Relaxed structures: Fm-3m Co(111) on P63/mmc Hf(0001)

7 cells of Co(111) on 4 of Hf(0001), with [3-1-2] along [11-20]; the film is strained by −2.9% and −2.9% in the plane and +3.1% along its normal. The learned potential PET-MAD placed the film on the substrate, for up to three pairs of terminations. DFT then relaxed up to 6 Å on each side of the interface, with the rest of the substrate held and the rest of the film rigid, and the same atoms of each slab alone.

The interface (Co42Hf20), relaxed in r2SCAN+rVV10:
62
Lattice="6.3655 0 0 -3.1827 5.5126 0 0 0 35.84" pbc="T T F"
Hf 1.588 0.919 6.598
Hf 4.771 0.919 6.598
Hf -0.003 3.675 6.598
Hf 3.179 3.675 6.598
Hf -0.001 1.836 9.019
Hf 3.182 1.836 9.019
Hf -1.592 4.593 9.019
Hf 1.591 4.593 9.019
Hf 1.591 0.919 11.582
Hf 4.774 0.919 11.582
Hf 0 3.675 11.582
Hf 3.183 3.675 11.582
Hf 0.007 1.813 14.09
Hf 3.159 1.822 14.091
Hf -1.592 4.591 14.094
Hf 1.587 4.584 14.075
Hf 4.779 0.891 16.543
Hf 0.013 3.637 16.547
Hf 3.164 3.645 16.548
Hf 1.587 0.882 16.652
Co -0.232 2.258 18.83
Co 1.995 3.084 18.831
Co -1.966 3.903 18.829
Co 2.546 5.428 18.811
Co 3.815 1.576 18.857
Co 0.255 4.745 18.856
Co 1.595 0.729 19.111
Co 4.336 0.206 20.901
Co 4.788 2.559 20.913
Co 0.683 3.346 20.881
Co 2.971 4.129 20.865
Co 0.215 0.986 20.971
Co 2.519 1.788 20.982
Co -1.117 4.903 20.986
Co 1.607 4.389 22.944
Co 2.971 0.451 22.98
Co 5.233 1.241 22.978
Co 1.151 2.029 22.978
Co 3.43 2.825 22.975
Co -0.662 3.595 22.978
Co -2.49 5.178 22.976
Co 1.608 0.712 25.02
Co 3.881 1.5 25.02
Co -0.211 2.287 25.02
Co 2.063 3.075 25.02
Co -2.029 3.862 25.02
Co 0.244 4.65 25.02
Co 2.517 5.437 25.02
Co 4.336 0.187 27.105
Co 0.244 0.975 27.105
Co 2.517 1.762 27.105
Co 4.791 2.55 27.105
Co 0.699 3.337 27.105
Co 2.972 4.125 27.105
Co -1.12 4.912 27.105
Co 2.972 0.45 29.191
Co 5.245 1.237 29.191
Co 1.153 2.025 29.191
Co 3.427 2.812 29.191
Co -0.665 3.599 29.191
Co 1.608 4.387 29.191
Co -2.484 5.175 29.191

The strained slab of Fm-3m Co(111) alone (Co42), relaxed in r2SCAN+rVV10:
42
Lattice="6.3655 0 0 -3.1827 5.5126 0 0 0 24" pbc="T T F"
Co 1.605 0.706 6.923
Co 3.878 1.494 6.923
Co -0.214 2.281 6.923
Co 2.06 3.069 6.923
Co -2.032 3.856 6.923
Co 0.241 4.644 6.923
Co 2.514 5.431 6.923
Co 4.332 0.182 8.923
Co 0.24 0.969 8.923
Co 2.513 1.757 8.923
Co 4.786 2.545 8.923
Co 0.694 3.332 8.923
Co 2.968 4.12 8.923
Co -1.124 4.907 8.923
Co 2.971 0.448 10.99
Co 5.244 1.236 10.99
Co 1.152 2.023 10.99
Co 3.426 2.811 10.99
Co -0.666 3.598 10.99
Co 1.607 4.386 10.99
Co -2.485 5.173 10.99
Co 1.602 0.709 13.043
Co 3.876 1.496 13.043
Co -0.216 2.284 13.043
Co 2.057 3.071 13.043
Co -2.035 3.859 13.043
Co 0.238 4.646 13.043
Co 2.512 5.434 13.043
Co 4.33 0.184 15.128
Co 0.238 0.971 15.128
Co 2.512 1.759 15.128
Co 4.785 2.546 15.128
Co 0.693 3.334 15.128
Co 2.966 4.121 15.128
Co -1.126 4.909 15.128
Co 2.966 0.446 17.213
Co 5.24 1.234 17.213
Co 1.148 2.021 17.213
Co 3.421 2.809 17.213
Co -0.671 3.596 17.213
Co 1.602 4.384 17.213
Co -2.49 5.171 17.213
